Relaxed crystal structures

BiOS (I4/mmm), relaxed in r2SCAN+D4:
{"group": "I4/mmm", "cell": {"a": 3.916, "c": 14.604}, "sites": [["Bi", "4e", 0, 0, 0.163], ["O", "4d", 0, 0.5, 0.25], ["S", "4e", 0, 0, 0.4293]]}

Bi3SbS6 (P21/m), relaxed in r2SCAN+D4:
{"group": "P2_1/m", "cell": {"a": 11.405, "b": 3.962, "c": 11.123, "beta": 89.18}, "sites": [["Bi", "2e", 0.5056, 0.25, 0.1733], ["Sb", "2e", 0.6518, 0.75, 0.4555], ["S", "2e", 0.6187, 0.75, 0.0602], ["S", "2e", 0.7049, 0.25, 0.3069], ["S", "2e", 0.4508, 0.75, 0.3763], ["Bi", "2e", 0.0188, 0.25, 0.3305], ["Bi", "2e", 0.1578, 0.75, 0.0296], ["S", "2e", 0.1252, 0.75, 0.4434], ["S", "2e", 0.2142, 0.25, 0.1895], ["S", "2e", 0.9506, 0.75, 0.1295]]}

Bi2AsS2 (P-1), relaxed in r2SCAN+D4:
{"group": "P-1", "cell": {"a": 8.208, "b": 4.103, "c": 9.801, "alpha": 117.1, "beta": 79.29, "gamma": 109.02}, "sites": [["As", "2i", 0.1422, -0.0621, -0.0088], ["Bi", "2i", 0.925, 0.8194, 0.2418], ["Bi", "2i", 0.3944, 0.7665, 0.1942], ["S", "2i", 0.139, 0.7147, 0.3813], ["S", "2i", 0.55, 0.5245, 0.3216]]}
